Relaxed structures from a DFT study of these cases:
- an O vacancy near the interface of amorphous Al2O3 on amorphous InGaZnO4
- an O vacancy with added Cl near the interface of amorphous Al2O3 on amorphous InGaZnO4

They can include metastable forms and reference structures, such as a clean host or a free molecule. Learned potentials proposed many of the starting structures, and made any amorphous part.

A periodic cell (Al52ClGa20In20O157Zn20, net moment 1 μB), relaxed in r2SCAN:
270
Lattice="11 0 0 0 11 0 0 0 25.6374" pbc="T T T"
O 7.615 9.511 0.202
O 0.246 9.867 0.246
Ga 8.37 3.79 0.345
In 2.649 3.938 0.535
O 5.798 7.199 0.612
Zn 6.922 0.272 0.663
Zn 3.554 0.527 0.687
Ga 5.748 5.312 1.094
In 3.671 7.547 1.059
O 1.444 7.727 1.053
O 5.851 3.226 1.163
O 9.118 5.282 1.225
In 9.362 9.189 1.24
O 3.89 5.426 1.287
In 0.155 6.055 1.468
O 3.096 2.173 1.647
O 9.113 2.617 1.591
Zn 0.019 2.827 1.637
O 3.358 9.783 1.568
O 0.43 0.897 1.751
Zn 1.482 9.633 1.884
O 5.817 0.294 2.314
O 1.072 4.309 2.257
Ga 5.845 2.12 2.581
O 9.678 7.573 2.578
O 8.814 10.684 2.559
O 6.428 5.546 2.87
Zn 8.474 5.814 3.033
O 4.35 7.692 3.076
Ga 10.433 0.309 3.18
Ga 2.891 2.008 3.46
Zn 8.895 2.867 3.509
O 0.431 9.702 3.529
In 4.324 9.867 3.467
O 1.036 6.642 3.586
O 7.202 2.076 3.826
O 4.633 2.678 3.895
Zn 5.032 4.695 4.014
Ga 1.401 4.803 4.048
Ga 10.761 7.961 4.032
O 2.93 0.314 4.104
Zn 2.898 7.096 4.23
In 7.416 10.935 4.216
O 9.413 4.522 4.287
In 6.078 7.319 4.337
O 6.073 9.386 4.443
O 10.154 1.488 4.54
O 1.726 2.956 4.475
O 3.236 5.194 4.583
O 7.988 6.868 5.009
O 2.977 8.784 5.116
Zn 1.664 10.177 5.071
Ga 5.715 2.418 5.54
O 6.202 4.213 5.548
O 8.831 10.054 5.525
Zn 0.136 2.942 5.711
O 10.716 8.083 5.816
O 0.878 4.908 5.917
O 6.589 0.889 5.973
In 8.325 4.952 6.001
O 5.088 6.81 6.143
In 2.809 4.034 6.434
In 9.807 0.54 6.573
O 4.138 2.314 6.609
In 8.709 8.228 6.651
O 0.873 10.739 6.75
Zn 0.309 6.499 6.827
In 3.884 8.266 6.954
Zn 2.719 0.92 7.144
O 9.707 2.642 7.059
O 1.489 2.531 7.231
O 4.138 10.374 7.329
Zn 5.673 5.388 7.397
O 9.425 6.274 7.429
O 1.772 7.653 7.634
In 6.344 10.809 7.704
O 7.426 4.426 7.821
O 7.031 8.798 7.801
Ga 0.825 9.265 7.901
O 4.021 4.503 8.07
O 8.421 0.403 8.19
In 8.07 2.548 8.538
Ga 4.402 2.698 8.582
O 10.113 9.005 8.587
O 6.061 1.864 8.657
In 0.23 3.056 8.839
O 3.318 1.156 9.137
Zn 8.518 5.508 9.062
O 4.197 8.304 9.073
Ga 3.862 10.196 9.244
O 5.943 6.098 9.293
O 1.943 9.743 9.364
O 10.921 1.098 9.522
Zn 2.255 7.589 9.602
O 9.423 3.809 9.678
In 6.312 8.139 9.666
O 5.676 10.386 9.853
O 1.705 3.888 10.023
Zn 1.62 0.507 10.103
Ga 9.989 7.891 10.12
In 9.321 10.95 10.062
O 8.315 7.069 10.245
Ga 4.689 5.267 10.331
O 4.544 3.398 10.411
O 0.487 6.91 10.38
Zn 6.077 1.282 10.572
O 8.025 1.532 10.615
O 3.197 6.381 10.776
Ga 2.881 2.984 11.208
O 9.767 9.352 11.297
In 1.214 5.317 11.598
O 2.164 1.378 11.694
In 9.176 2.871 11.725
O 3.39 9.349 11.808
O 5.427 5.914 12.025
Zn 7.513 6.278 11.965
Ga 4.222 7.493 11.971
O 5.897 8.466 11.974
O 5.188 1.217 12.255
O 10.953 3.676 12.257
Zn 5.021 10.314 12.349
O 8.097 4.537 12.403
O 2.825 4.203 12.559
O 10.095 1.055 12.727
Ga 0.916 1.261 13.018
Ga 9.795 8.921 13.091
O 8.305 7.73 13.233
Ga 2.29 9.126 13.298
Zn 4.348 4.878 13.417
O 0.55 8.279 13.405
O 3.245 7.361 13.502
O 0.61 5.61 13.642
Ga 5.917 2.029 13.69
O 7.772 2.181 13.775
Ga 6.691 8.433 13.761
O 1.513 10.748 13.892
O 5.859 3.832 14.038
Al 0.062 3.997 14.04
Al 7.737 4.053 14.056
O 6.262 10.189 14.057
O 0.962 2.497 14.331
Al 0.663 6.991 14.632
O 9.48 9.932 14.576
In 9.309 1.061 14.758
O 9.435 3.827 14.827
O 7.455 5.568 15.045
O 3.112 9.244 15.1
O 5.732 7.601 15.216
O 4.109 5.7 15.333
Al 3.639 7.514 15.309
O 5.314 1.443 15.383
O 10.215 7.243 15.589
Al 1.931 10.445 15.625
Al 6.192 10.928 15.656
O 3.063 3.403 15.822
Al 5.809 5.684 15.811
O 1.97 6.791 15.757
Al 8.658 6.489 16.005
Al 9.822 8.977 16.037
Al 1.402 2.526 16.067
O 0.664 4.273 16.073
Al 2.445 5.053 16.069
O 7.834 0.31 16.21
O 2.235 1 16.3
O 8.185 8.232 16.348
Al 4.587 2.761 16.401
O 0.455 9.671 16.363
O 10.526 1.88 16.464
Al 9.82 3.591 16.637
O 5.723 4.103 16.778
O 5.533 9.749 16.78
Al 6.505 8.207 16.909
O 8.069 2.837 17.204
O 8.934 5.175 17.191
O 3.949 7.669 17.276
O 6.626 6.381 17.367
Al 7.27 4.351 17.595
Al 7.89 1.182 17.742
O 2.711 10.171 17.699
O 2.505 5.215 17.849
Al 4.172 9.32 17.804
O 4.27 1.945 17.924
Al 2.618 1.063 18.13
O 1.536 2.592 18.052
Al 0.97 9.592 18.071
Al 2.709 6.887 18.303
O 10.322 3.535 18.459
O 6.464 0.565 18.601
Al 10.877 1.811 18.605
Al 1.139 4.314 18.629
O 1.355 7.961 18.576
O 10.168 9.105 18.56
O 9.31 0.853 18.734
O 6.742 8.502 18.689
O 0.848 0.22 18.811
O 0.113 5.768 18.922
Al 7.194 6.789 19.129
Al 9.448 5.042 19.189
O 7.459 4.743 19.314
Al 10.671 7.459 19.287
O 8.927 6.831 19.379
Al 5.101 1.53 19.453
O 4.54 9.365 19.589
Al 9.478 10.345 19.628
Al 6.366 9.997 19.71
O 3.297 0.905 19.891
O 3.454 6.75 19.912
O 5.942 6.396 20.336
O 0.445 1.946 20.426
O 5.987 2.806 20.436
O 1.842 4.272 20.357
O 7.966 10.247 20.444
Al 0.989 0.235 20.684
Al 4.837 7.784 20.676
O 5.547 0.362 20.845
Al 6.142 4.626 20.753
O 2.056 9.768 20.841
O 9.803 4.594 20.885
Al 3.751 10.483 20.925
Al 2.955 5.491 21.033
O 0.059 7.497 21.033
O 10.448 10.413 21.055
O 6.197 8.793 21.401
Al 1.288 3.006 21.488
O 4.368 4.566 21.599
Al 0.081 5.723 21.729
Al 6.589 1.682 21.807
Al 1.658 8.188 21.757
O 3.632 8.253 21.971
O 1.823 6.308 22.123
Al 7.525 9.715 22.052
O 8.27 2.346 22.256
Al 8.862 4.181 22.344
O 7.163 4.835 22.276
O 1 0.52 22.506
O 2.69 2.474 22.521
O 0.47 4.014 22.671
O 3.857 10.94 22.741
O 9.015 9.142 22.832
Al 10.617 10.296 22.835
Al 4.143 3.393 22.915
O 9.679 5.909 22.886
O 6.95 0.142 22.973
O 5.615 2.429 23.116
Al 9.037 7.452 23.233
Al 2.466 0.861 23.309
O 0.797 8.921 23.28
O 4.949 6.359 23.602
Al 4.211 7.903 23.576
Al 6.52 5.716 23.688
Al 5.332 10.84 23.723
Al 8.725 1.753 23.884
O 7.471 7.207 23.968
O 9.993 0.516 24.169
O 9.345 3.559 24.213
O 5.416 9.127 24.189
Al 0.143 3.902 24.375
O 4.089 3.488 24.686
O 2.95 8.132 24.741
O 2.136 0.435 24.956
Al 5.728 2.633 25.022
Al 1.253 8.554 24.994
O 6.778 4.656 25.125
O 5.179 0.813 25.204
O 7.504 1.951 25.169
Cl 10.084 7.431 25.161
Al 6.618 8.252 25.151
O 0.593 2.506 25.336
O 1.008 5.092 25.326
Al 0.436 0.699 25.513

A periodic cell (Al52ClGa20In20O157Zn20, charge +1), relaxed in r2SCAN:
270
Lattice="11 0 0 0 11 0 0 0 25.6374" pbc="T T T"
O 7.601 9.57 0.221
O 0.237 9.865 0.236
Ga 8.325 3.816 0.38
In 2.673 3.983 0.54
Zn 6.87 0.278 0.641
O 5.824 7.273 0.642
Zn 3.608 0.527 0.722
In 3.695 7.585 1.047
Ga 5.791 5.394 1.064
O 1.437 7.726 1.087
O 5.95 3.267 1.151
In 9.348 9.163 1.212
O 9.159 5.244 1.276
O 3.927 5.463 1.309
In 0.14 6.072 1.399
O 3.126 2.205 1.632
O 9.099 2.596 1.575
Zn 0.001 2.854 1.615
O 3.36 9.764 1.566
O 0.455 0.912 1.752
Zn 1.487 9.645 1.858
O 5.655 0.356 2.187
O 1.063 4.335 2.232
Ga 5.856 2.136 2.557
O 9.7 7.57 2.591
O 8.865 10.594 2.659
O 6.454 5.596 2.881
Zn 8.501 5.824 3.037
O 4.4 7.736 3.09
Ga 10.475 0.313 3.185
Ga 2.933 2.012 3.435
In 4.419 9.909 3.421
Zn 8.889 2.836 3.494
O 0.485 9.707 3.535
O 1.088 6.646 3.601
O 7.191 2.006 3.829
O 4.662 2.707 3.883
Zn 5.053 4.725 3.998
Ga 1.411 4.802 4.02
Ga 10.817 7.959 4.012
O 3.008 0.323 4.103
Zn 2.94 7.111 4.221
O 9.364 4.499 4.29
In 6.136 7.375 4.311
O 1.751 2.943 4.442
O 6.198 9.456 4.385
In 7.617 10.963 4.407
O 10.121 1.497 4.508
O 3.248 5.194 4.58
O 8.021 6.91 5.037
Zn 1.735 10.168 5.023
O 3.048 8.783 5.143
Ga 5.755 2.395 5.512
O 6.215 4.202 5.54
Zn 0.115 2.819 5.657
O 10.775 8.053 5.801
O 8.947 10.124 5.789
O 0.85 4.827 5.881
In 8.299 4.971 5.981
O 6.698 0.944 6.087
O 5.162 6.801 6.115
In 2.799 3.963 6.359
O 4.155 2.265 6.562
In 8.777 8.211 6.7
Zn 0.334 6.435 6.766
O 1.004 10.672 6.751
In 9.955 0.431 7.038
In 3.965 8.236 6.951
Zn 2.775 0.854 7.095
O 9.729 2.552 7.122
O 1.495 2.467 7.187
Zn 5.662 5.346 7.372
O 9.453 6.228 7.406
O 4.229 10.335 7.355
O 1.857 7.532 7.594
O 7.439 4.415 7.812
O 7.039 8.772 7.808
Ga 0.911 9.131 7.805
In 6.395 10.802 7.782
O 3.995 4.465 8.011
O 10.188 8.898 8.444
O 8.389 0.362 8.478
In 8.039 2.543 8.544
Ga 4.367 2.673 8.53
O 6.028 1.867 8.663
In 0.236 3.047 8.776
Zn 8.534 5.512 9.037
O 3.308 1.122 9.095
O 4.227 8.256 9.08
O 10.886 0.988 9.275
O 5.934 6.05 9.284
O 1.966 9.674 9.315
Ga 3.875 10.147 9.255
Zn 2.26 7.531 9.577
O 9.457 3.831 9.656
In 6.324 8.098 9.651
O 5.649 10.381 9.938
Zn 1.593 0.473 9.959
O 1.666 3.881 10.002
Ga 9.991 7.928 10.043
O 8.318 7.078 10.21
Ga 4.679 5.235 10.326
O 4.497 3.367 10.387
O 0.466 6.91 10.356
In 9.329 0.207 10.453
Zn 5.974 1.385 10.579
O 7.903 1.751 10.68
O 3.173 6.331 10.772
Ga 2.834 2.966 11.183
O 9.731 9.346 11.249
O 2.086 1.348 11.578
In 1.189 5.311 11.579
In 9.141 3.056 11.694
O 3.407 9.311 11.772
O 5.394 5.872 12.019
Zn 7.476 6.357 11.959
Ga 4.212 7.458 11.96
O 5.913 8.404 11.981
Zn 5.068 10.284 12.244
O 5.142 1.201 12.276
O 10.986 3.603 12.273
O 10.055 0.986 12.422
O 8.097 4.65 12.454
O 2.77 4.141 12.579
Ga 0.853 1.215 12.904
Ga 9.789 8.919 13.045
O 8.297 7.757 13.249
Ga 2.29 9.118 13.253
Zn 4.317 4.83 13.411
O 0.538 8.281 13.352
O 3.221 7.338 13.481
O 0.509 5.608 13.578
Ga 5.927 1.992 13.689
O 7.793 2.186 13.742
Ga 6.674 8.44 13.789
O 1.488 10.737 13.825
O 5.849 3.801 14.017
Al 0.041 3.974 14.06
Al 7.702 4.069 14.068
O 6.27 10.197 14.057
O 0.692 2.302 14.35
O 9.495 10.009 14.5
Al 0.631 6.986 14.57
In 9.332 1.131 14.757
O 9.391 3.807 14.835
O 7.418 5.573 15.058
O 3.064 9.23 15.069
O 5.703 7.597 15.226
O 4.075 5.682 15.333
Al 3.594 7.502 15.291
O 5.329 1.443 15.392
O 10.186 7.279 15.522
Al 1.882 10.434 15.574
O 1.925 6.766 15.704
Al 6.206 10.928 15.667
O 3.029 3.376 15.794
Al 5.772 5.704 15.823
O 0.651 4.245 15.911
Al 2.39 5.031 16.042
Al 8.646 6.512 15.97
Al 9.785 9.014 15.953
Al 1.36 2.489 16.055
O 7.854 0.343 16.208
O 2.209 0.971 16.276
O 8.164 8.262 16.304
O 0.405 9.682 16.343
Al 4.572 2.755 16.393
O 10.5 1.911 16.557
Al 9.798 3.632 16.646
O 5.702 4.112 16.78
O 5.524 9.746 16.781
Al 6.505 8.216 16.923
O 8.078 2.882 17.231
O 8.959 5.226 17.172
O 3.891 7.666 17.247
O 6.622 6.385 17.375
Al 7.265 4.402 17.581
O 2.672 10.13 17.701
Al 7.891 1.212 17.754
O 2.314 5.239 17.83
Al 4.154 9.313 17.799
O 4.259 1.92 17.912
O 1.54 2.598 18.017
Al 2.594 1.039 18.113
Al 0.908 9.581 18.058
Al 2.659 6.891 18.28
O 10.39 3.65 18.452
O 1.239 7.892 18.532
O 6.483 0.563 18.614
Al 10.869 1.827 18.575
O 10.138 9.151 18.621
O 6.758 8.496 18.697
O 0.843 0.232 18.765
O 9.289 0.913 18.779
Al 1.173 4.246 18.787
Al 7.198 6.787 19.144
O 7.465 4.758 19.31
Al 9.399 4.984 19.33
Al 5.119 1.547 19.443
O 8.953 6.792 19.389
Al 10.626 7.514 19.384
O 0.175 5.716 19.582
O 4.532 9.363 19.576
Al 9.448 10.404 19.681
O 3.476 6.737 19.84
Al 6.375 9.976 19.768
O 3.245 0.92 19.891
O 5.949 6.392 20.342
O 0.518 1.985 20.375
O 2.024 4.133 20.386
O 5.998 2.805 20.452
O 7.967 10.175 20.522
Al 1.053 0.265 20.627
Al 4.831 7.774 20.667
O 5.516 0.372 20.828
Al 6.145 4.626 20.794
O 2.09 9.773 20.826
O 9.662 4.319 20.949
Al 3.776 10.517 20.905
Al 2.997 5.493 20.997
O 10.463 10.612 21.049
O 10.967 7.929 21.07
O 6.139 8.805 21.39
Al 1.444 2.872 21.523
Al 0.124 5.4 21.531
O 4.4 4.606 21.616
Al 1.721 8.204 21.694
Al 6.572 1.618 21.84
O 1.716 6.33 21.882
O 3.607 8.142 21.981
Al 7.542 9.548 22.158
O 8.231 2.268 22.308
O 7.158 4.85 22.31
Al 8.755 4.074 22.398
O 1.086 0.568 22.488
O 2.826 2.446 22.573
O 0.591 3.934 22.629
O 9.943 6.062 22.695
Al 10.105 7.786 22.658
O 3.86 10.879 22.725
O 9.158 9.266 22.828
Al 10.602 10.481 22.812
O 6.901 0.041 22.976
Al 4.216 3.46 22.959
O 5.649 2.449 23.131
Al 2.543 0.854 23.349
O 0.676 8.815 23.264
Al 4.189 7.841 23.61
Al 6.622 5.894 23.68
O 4.943 6.302 23.661
Al 5.311 10.775 23.732
O 7.431 7.424 23.832
Al 8.75 1.781 23.932
O 10.052 0.599 24.188
O 9.366 3.604 24.162
Al 0.18 3.926 24.328
O 5.306 9.111 24.276
O 4.137 3.523 24.726
O 2.859 8.066 24.711
O 2.163 0.438 24.981
Al 5.731 2.615 25.019
Al 1.166 8.468 25.032
Cl 9.943 7.39 25.114
Al 6.652 8.287 25.114
O 5.163 0.827 25.159
O 7.508 1.973 25.171
O 6.872 4.801 25.15
O 0.605 2.54 25.334
O 1.05 5.117 25.279
Al 0.473 0.724 25.531

A periodic cell (Al52ClGa20In20O157Zn20, charge +1), relaxed in r2SCAN:
270
Lattice="11 0 0 0 11 0 0 0 25.6374" pbc="T T T"
O 7.614 9.51 0.232
Ga 8.356 3.767 0.333
O 0.235 9.862 0.263
In 2.651 3.932 0.536
Zn 6.864 0.265 0.588
O 5.799 7.198 0.616
Zn 3.593 0.511 0.682
Ga 5.748 5.31 1.097
In 3.675 7.545 1.061
O 1.445 7.718 1.053
O 5.881 3.235 1.171
O 9.135 5.258 1.198
O 3.889 5.424 1.315
In 9.357 9.19 1.275
In 0.168 6.042 1.449
O 3.101 2.167 1.632
O 9.077 2.594 1.593
Zn 10.985 2.811 1.635
O 3.364 9.754 1.557
O 0.436 0.887 1.756
Zn 1.496 9.633 1.871
O 5.674 0.319 2.157
O 1.042 4.287 2.265
Ga 5.854 2.089 2.564
O 9.71 7.545 2.586
O 8.867 10.593 2.707
O 6.44 5.569 2.882
Zn 8.481 5.782 2.983
O 4.407 7.717 3.086
Ga 10.49 0.304 3.216
Ga 2.932 1.983 3.439
In 4.434 9.896 3.402
Zn 8.873 2.823 3.512
O 0.484 9.682 3.543
O 1.092 6.618 3.586
O 7.18 1.976 3.846
O 4.66 2.671 3.888
Zn 5.051 4.692 4.021
Ga 1.407 4.767 4.04
Ga 10.82 7.93 4.021
O 3.006 0.288 4.091
Zn 2.953 7.084 4.235
O 9.336 4.512 4.262
In 6.135 7.364 4.325
O 6.203 9.446 4.386
O 10.123 1.515 4.501
O 1.767 2.911 4.47
In 7.63 10.948 4.456
O 3.243 5.172 4.584
O 8.019 6.918 5.05
Zn 1.747 10.138 5.035
O 3.055 8.752 5.152
Ga 5.758 2.372 5.523
O 6.219 4.179 5.543
Zn 0.13 2.763 5.69
O 10.784 8.026 5.805
O 8.977 10.122 5.825
O 0.84 4.8 5.888
In 8.3 4.977 5.975
O 6.705 0.931 6.117
O 5.157 6.777 6.117
In 2.798 3.937 6.369
O 4.158 2.241 6.571
In 8.784 8.201 6.714
Zn 0.341 6.412 6.782
O 1.021 10.651 6.762
In 3.979 8.224 6.964
In 9.972 0.387 7.134
Zn 2.783 0.832 7.118
O 9.738 2.511 7.148
O 1.5 2.446 7.214
Zn 5.667 5.331 7.385
O 9.46 6.219 7.411
O 4.229 10.32 7.371
O 1.865 7.509 7.602
O 7.449 4.41 7.805
O 7.036 8.759 7.809
Ga 0.929 9.11 7.815
In 6.395 10.791 7.813
O 3.998 4.452 8.003
O 10.199 8.9 8.447
O 8.38 0.342 8.53
Ga 4.371 2.667 8.54
In 8.042 2.536 8.555
O 6.034 1.866 8.674
In 0.237 3.037 8.802
Zn 8.535 5.51 9.043
O 3.316 1.111 9.11
O 4.237 8.245 9.091
O 10.885 0.968 9.297
O 5.944 6.038 9.292
O 1.972 9.66 9.326
Ga 3.881 10.133 9.279
Zn 2.267 7.52 9.586
O 9.452 3.826 9.66
In 6.335 8.091 9.664
O 5.658 10.378 9.943
Zn 1.599 0.456 9.976
O 1.667 3.892 10.005
Ga 9.999 7.941 10.06
O 8.328 7.085 10.21
O 4.503 3.368 10.386
Ga 4.694 5.235 10.352
O 0.472 6.919 10.367
In 9.325 0.216 10.506
Zn 5.976 1.386 10.589
O 7.903 1.759 10.705
O 3.185 6.335 10.782
Ga 2.837 2.973 11.181
O 9.751 9.351 11.275
O 2.073 1.363 11.576
In 1.202 5.327 11.598
In 9.135 3.073 11.713
O 3.415 9.327 11.771
O 5.403 5.883 12.03
Zn 7.48 6.372 11.969
Ga 4.221 7.469 11.968
O 5.924 8.409 11.979
O 5.141 1.212 12.282
O 10.965 3.663 12.275
Zn 5.07 10.293 12.27
O 10.063 1.009 12.462
O 8.083 4.661 12.455
O 2.79 4.157 12.563
Ga 0.869 1.236 12.929
Ga 9.804 8.912 13.076
O 8.306 7.762 13.247
Ga 2.298 9.126 13.26
Zn 4.322 4.836 13.425
O 0.55 8.283 13.38
O 3.227 7.362 13.485
O 0.57 5.623 13.617
Ga 5.934 2.009 13.69
O 7.801 2.201 13.752
Ga 6.688 8.448 13.793
O 1.498 10.75 13.827
O 5.857 3.812 14.02
O 6.271 10.207 14.045
Al 0.047 4.006 14.072
Al 7.707 4.09 14.077
O 0.779 2.383 14.321
O 9.5 9.99 14.531
Al 0.644 7.001 14.615
In 9.309 1.101 14.761
O 9.4 3.851 14.834
O 7.42 5.599 15.054
O 3.085 9.253 15.069
O 5.704 7.619 15.219
O 4.093 5.702 15.311
Al 3.613 7.524 15.297
O 5.323 1.454 15.385
O 10.193 7.277 15.563
Al 1.902 10.457 15.576
O 1.95 6.789 15.733
Al 6.188 10.934 15.657
O 3.038 3.392 15.762
Al 5.781 5.722 15.829
Al 1.365 2.514 16.041
O 0.658 4.264 15.972
Al 2.429 5.049 16.041
Al 8.641 6.514 15.998
Al 9.801 9.015 16.011
O 7.835 0.321 16.203
O 2.209 1 16.269
O 8.161 8.267 16.31
O 0.436 9.695 16.337
Al 4.569 2.775 16.38
O 10.485 1.894 16.478
Al 9.77 3.6 16.644
O 5.696 4.129 16.772
O 5.514 9.759 16.773
Al 6.494 8.229 16.915
O 8.04 2.859 17.201
O 8.917 5.197 17.182
O 3.923 7.676 17.257
O 6.612 6.406 17.372
Al 7.244 4.377 17.596
Al 7.875 1.198 17.74
O 2.696 10.186 17.686
O 2.475 5.214 17.818
Al 4.15 9.326 17.797
O 4.245 1.963 17.902
O 1.514 2.606 18.018
Al 0.955 9.609 18.049
Al 2.599 1.071 18.109
Al 2.685 6.888 18.287
O 10.312 3.557 18.446
O 1.339 7.974 18.549
O 10.156 9.124 18.544
O 6.442 0.58 18.584
Al 10.859 1.825 18.602
Al 1.134 4.317 18.648
O 9.291 0.875 18.736
O 6.738 8.523 18.686
O 0.833 0.235 18.795
O 0.112 5.779 18.925
Al 7.188 6.811 19.136
Al 9.44 5.064 19.188
O 7.451 4.768 19.312
Al 10.666 7.478 19.279
Al 5.082 1.553 19.436
O 8.923 6.852 19.368
O 4.526 9.375 19.579
Al 9.467 10.359 19.62
Al 6.349 10.018 19.706
O 3.28 0.924 19.871
O 3.438 6.755 19.892
O 5.931 6.416 20.335
O 0.441 1.961 20.414
O 5.976 2.827 20.415
O 1.849 4.268 20.353
O 7.954 10.26 20.432
Al 0.979 0.245 20.673
Al 4.819 7.798 20.669
O 5.531 0.385 20.83
Al 6.131 4.644 20.753
O 2.047 9.776 20.832
O 9.796 4.613 20.881
Al 3.735 10.505 20.903
Al 2.947 5.503 21.028
O 0.053 7.513 21.026
O 10.438 10.425 21.047
O 6.176 8.817 21.397
Al 1.287 3.007 21.491
O 4.361 4.586 21.597
Al 0.071 5.737 21.727
Al 6.582 1.705 21.79
Al 1.651 8.196 21.753
O 3.616 8.24 21.97
Al 7.521 9.723 22.04
O 1.808 6.311 22.115
O 8.268 2.356 22.242
Al 8.859 4.189 22.34
O 7.163 4.85 22.27
O 0.994 0.533 22.498
O 2.688 2.482 22.53
O 0.458 4.014 22.668
O 3.841 10.938 22.718
O 9.007 9.149 22.826
Al 10.611 10.304 22.827
Al 4.137 3.414 22.914
O 9.68 5.919 22.893
O 6.943 0.154 22.955
O 5.619 2.467 23.097
Al 9.034 7.461 23.236
Al 2.461 0.862 23.309
O 0.788 8.927 23.281
O 4.947 6.363 23.614
Al 4.205 7.904 23.575
Al 6.519 5.723 23.685
Al 5.322 10.836 23.682
Al 8.723 1.752 23.866
O 7.468 7.215 23.97
O 9.99 0.514 24.166
O 9.34 3.555 24.21
O 5.413 9.134 24.192
Al 0.139 3.896 24.373
O 4.093 3.509 24.689
O 2.945 8.13 24.743
O 2.137 0.425 24.958
Al 5.729 2.653 25.001
Al 1.248 8.554 24.993
O 5.162 0.835 25.138
O 7.497 1.952 25.149
O 6.773 4.658 25.12
Cl 10.065 7.444 25.178
Al 6.616 8.256 25.153
O 0.582 2.502 25.343
O 1.018 5.081 25.323
Al 0.439 0.693 25.514
